Relaxed structures: I41/amd TiO2(101) on Fdd2 Ag2O3(010)

1 cell of TiO2(101) on 1 of Ag2O3(010), with [010] along [001]; the film is strained by +2.3% and −4.3% in the plane and +1.4% along its normal. The learned potential PET-MAD placed the film on the substrate, for up to three pairs of terminations. DFT then relaxed up to 6 Å on each side of the interface, with the rest of the substrate held and the rest of the film rigid, and the same atoms of each slab alone.

The interface (14 Ag, 45 O and 12 Ti atoms), relaxed in r2SCAN+rVV10:
71
Lattice="3.6209 0 0 -1.8104 5.2388 0 0 0 56" pbc="T T F"
O 2.613 2.629 6.61
Ag 1.229 3.938 7.081
O 1.602 0.024 7.356
Ag 2.797 1.435 8.172
O 0.573 2.783 8.757
O 3.2 0.175 9.766
Ag 0 3.993 10.252
O 2.358 2.618 10.877
Ag -0.022 1.219 11.462
O -0.414 5.058 11.92
O 0.492 2.439 13.019
Ag -0.901 3.855 13.48
O 3.278 0 14.082
Ag 0.909 1.383 14.684
O 2.302 2.8 15.145
O 1.397 0.18 16.244
Ag 1.815 4.003 16.705
O 0.562 2.619 17.307
Ag 1.815 1.236 17.909
O 1.397 5.058 18.37
O 2.302 2.439 19.469
Ag 0.909 3.855 19.93
O 1.468 0 20.532
Ag 2.72 1.383 21.134
O 0.492 2.8 21.595
O 3.207 0.18 22.694
Ag 0.003 4.001 23.154
O 2.375 2.617 23.751
Ag 0.003 1.238 24.358
O -0.423 5.05 24.815
O 0.509 2.46 25.911
Ag -0.905 3.867 26.394
O 3.243 0.035 26.89
Ag 0.843 1.399 27.581
O 2.266 2.836 28.074
O 0.827 0.269 29.272
Ti -1.18 3.696 29.876
O 0.615 3.207 30.038
O 2.45 1.83 30.8
Ti 0.637 1.319 30.919
O -1.25 4.715 31.561
O 0.636 1.58 32.827
Ti -1.214 4.991 33.503
O 0.595 4.536 33.659
O 2.409 3.093 34.27
Ti 0.595 2.615 34.441
O 0.596 0.814 35.16
O 0.598 2.98 36.365
Ti 0.597 1.179 37.083
O 2.406 0.722 37.253
O -1.214 4.501 37.838
Ti 0.595 4.046 38.008
O 0.596 2.245 38.728
O 0.598 4.411 39.932
Ti 0.598 2.611 40.65
O 2.406 2.153 40.821
O 0.596 0.693 41.405
Ti 2.406 0.238 41.575
O 0.596 3.677 42.295
O 2.408 0.604 43.499
Ti 0.598 4.042 44.218
O -1.215 3.585 44.388
O 0.596 2.113 44.943
Ti 2.407 1.633 45.088
O 0.594 5.129 45.854
O 2.408 2.092 47.017
Ti 2.406 0.241 47.908
O -1.215 4.967 47.867
Ti 2.407 3.018 48.551
O 0.596 3.603 48.855
O 2.405 1.377 49.356

The slab of Fdd2 Ag2O3(010) alone (14 Ag and 21 O atoms), relaxed in r2SCAN+rVV10:
35
Lattice="3.6209 0 0 -1.8104 5.2388 0 0 0 34.56" pbc="T T F"
O 2.613 2.629 6.579
Ag 1.229 3.938 7.05
O 1.602 0.024 7.325
Ag 2.797 1.435 8.142
O 0.573 2.783 8.726
O 3.2 0.175 9.735
Ag 0 3.993 10.221
O 2.358 2.618 10.846
Ag -0.022 1.219 11.431
O -0.414 5.058 11.889
O 0.492 2.439 12.988
Ag -0.901 3.855 13.449
O 3.278 0 14.051
Ag 0.909 1.383 14.653
O 2.302 2.8 15.114
O 1.397 0.18 16.213
Ag 1.815 4.003 16.674
O 0.562 2.619 17.276
Ag 1.815 1.236 17.878
O 1.397 5.058 18.339
O 2.302 2.439 19.438
Ag 0.909 3.855 19.899
O 1.468 0 20.501
Ag 2.72 1.383 21.103
O 0.492 2.8 21.564
O 3.207 0.18 22.663
Ag 0.011 4.008 23.134
O 2.393 2.609 23.699
Ag 0.029 1.24 24.307
O -0.418 5.056 24.817
O 0.566 2.475 25.801
Ag -0.815 3.812 26.404
O 1.585 5.223 27.151
Ag 1.161 1.332 27.471
O 2.543 2.631 27.947

The strained slab of I41/amd TiO2(101) alone (24 O and 12 Ti atoms), relaxed in r2SCAN+rVV10:
36
Lattice="3.6209 0 0 -1.8104 5.2388 0 0 0 33.6" pbc="T T F"
O 0.575 0.057 6.767
O 0.575 3.072 7.289
Ti -1.235 3.667 7.568
Ti 0.576 1.199 8.22
O 2.386 1.696 8.248
O -1.235 4.585 9.108
O 0.575 1.551 10.273
Ti -1.236 5.048 11.038
O 0.575 4.554 11.168
O 2.385 3.09 11.763
Ti 0.574 2.635 11.911
O 0.575 0.834 12.631
O 0.577 3 13.835
Ti 0.576 1.2 14.553
O 2.385 0.742 14.723
O -1.236 4.521 15.308
Ti 0.574 4.066 15.478
O 0.575 2.266 16.198
O 0.577 4.431 17.402
Ti 0.576 2.631 18.12
O 2.385 2.174 18.291
O 0.575 0.714 18.875
Ti 2.384 0.259 19.045
O 0.575 3.697 19.765
O 2.387 0.624 20.969
Ti 0.576 4.062 21.688
O -1.236 3.605 21.858
O 0.575 2.133 22.413
Ti 2.385 1.653 22.558
O 0.573 5.149 23.324
O 2.387 2.113 24.487
O -1.237 4.987 25.337
Ti 2.385 0.261 25.378
Ti 2.386 3.039 26.021
O 0.575 3.623 26.326
O 2.384 1.397 26.826
